Relaxed surfaces of BeZnSi2As4 (I-4)

Miller indices refer to the conventional cell with roughly a = 5.5 Å, c = 10.8 Å. A slab's termination, or an adsorbate's site, needn't be the most stable one. Unless it was free, the lattice is the bulk crystal's, which may come from another functional.

A (110) slab (12 As, 3 Be, 6 Si and 3 Zn atoms), relaxed in r2SCAN with the first 8 atoms held:
24
Lattice="6.6435 0 0 -2.148 6.2867 0 0 0 23.6983" pbc="T T F"
As 3.325 2.423 10.834
Zn 3.322 0 10.891
Si -1.074 3.143 10.891
As -1.118 5.5 10.948
Be 0 0 12.823
As 0.037 2.279 12.782
Si 2.248 3.143 12.823
As 2.351 5.514 12.864
As 3.105 2.454 6.804
As -1.147 5.681 6.912
Zn 5.234 3.313 7.434
Si 3.051 0.325 7.492
Be 2.274 3.08 8.897
As 2.297 5.383 8.866
As 0.12 2.36 9.009
Si 4.495 6.281 8.95
As -1.064 5.49 14.694
As 3.292 2.356 14.792
Si 1.159 6.28 14.784
Zn -1.002 3.031 14.896
Si 6.396 0.341 16.237
Be 1.919 3.3 16.248
As 2.197 5.548 16.771
As 0.048 2.409 17.098

A (102) slab (24 As, 6 Be, 12 Si and 6 Zn atoms), relaxed in r2SCAN with the first 16 atoms held:
48
Lattice="5.465 0 0 0 15.3713 0 0 0 23.6821" pbc="T T F"
As 1.435 7.617 10.828
As 1.297 15.318 10.813
Zn 2.733 1.9 10.86
As 1.377 3.909 10.851
Be 2.733 5.743 10.86
Si 2.733 9.586 10.86
As 1.355 11.497 10.948
Si 2.733 13.428 10.86
As 4.03 5.69 12.734
As 4.168 13.36 12.75
Si 0 3.8 12.781
Zn 0 7.643 12.781
As 4.11 9.652 12.773
Be 0 11.485 12.781
Si 0 15.328 12.781
As 4.088 1.868 12.87
As 1.383 11.497 6.655
As 1.107 7.866 6.791
As 1.24 3.747 6.888
As 1.219 15.339 6.94
Zn 2.359 5.907 7.366
Be 2.338 9.609 7.436
Si 2.331 13.352 7.474
Si 2.389 1.865 7.597
Si 0.068 7.697 8.849
Zn 0.102 11.511 8.822
As 4.248 1.857 8.925
Si 0.015 3.892 8.911
As 4.058 9.581 8.884
As 4.125 13.509 8.948
Be 5.449 15.336 8.944
As 4.104 5.787 9.015
As 1.366 11.449 14.613
As 1.403 0.041 14.699
Be 2.768 1.9 14.742
As 1.441 3.736 14.701
Si 2.721 9.496 14.699
Si 2.81 5.695 14.804
As 1.367 7.587 14.79
Zn 2.789 13.409 14.785
Si 5.122 11.434 16.135
Be 5.103 7.595 16.151
Si 5.044 15.357 16.172
Zn 5.03 3.744 16.259
As 3.976 9.509 16.712
As 3.787 1.711 16.847
As 3.947 5.821 16.806
As 4.128 13.351 16.96

A (211) slab (20 As, 5 Be, 10 Si and 5 Zn atoms), relaxed in r2SCAN with the first 15 atoms held:
40
Lattice="6.6435 0 0 -0.0998 10.1911 0 0 0 25.5887" pbc="T T F"
As 2.251 2.173 10.801
Si 3.222 7.993 11.142
As 0.978 8.638 11.467
Si 2.148 4.352 11.738
As 6.581 5.136 12.103
Zn 1.074 0.711 12.334
As 5.426 1.46 12.58
Be 6.544 7.261 12.93
As 4.399 7.991 13.185
Si 5.47 3.619 13.526
As 3.225 4.264 13.851
Si 4.296 10.169 14.122
As 2.185 0.762 14.487
Zn 3.222 6.528 14.717
As 0.93 7.277 14.963
As 2.118 3.756 7.245
Si 4.504 3.788 7.19
As 0.791 0.11 7.651
As 6.528 6.667 8.062
Zn 2.857 9.681 8.148
Be 1.726 5.595 8.511
Si 1.071 2.256 8.727
As 5.43 2.764 9.108
Si 0.006 8.638 9.272
Zn 5.592 5.173 9.786
As 4.467 9.506 9.816
As 3.216 5.831 10.202
Be 4.38 1.479 10.577
Be 2.21 2.876 15.374
As 0.052 3.592 15.623
Si 0.996 9.362 16.001
As 5.337 10.117 16.285
Si 0.049 5.811 16.489
Zn 5.037 2.307 16.798
As 4.527 6.543 16.909
Be 3.969 8.607 17.2
As 2.877 2.826 17.656
Si 3.006 5.069 17.713
As 1.964 8.82 18.117
As 1.251 6.404 18.5
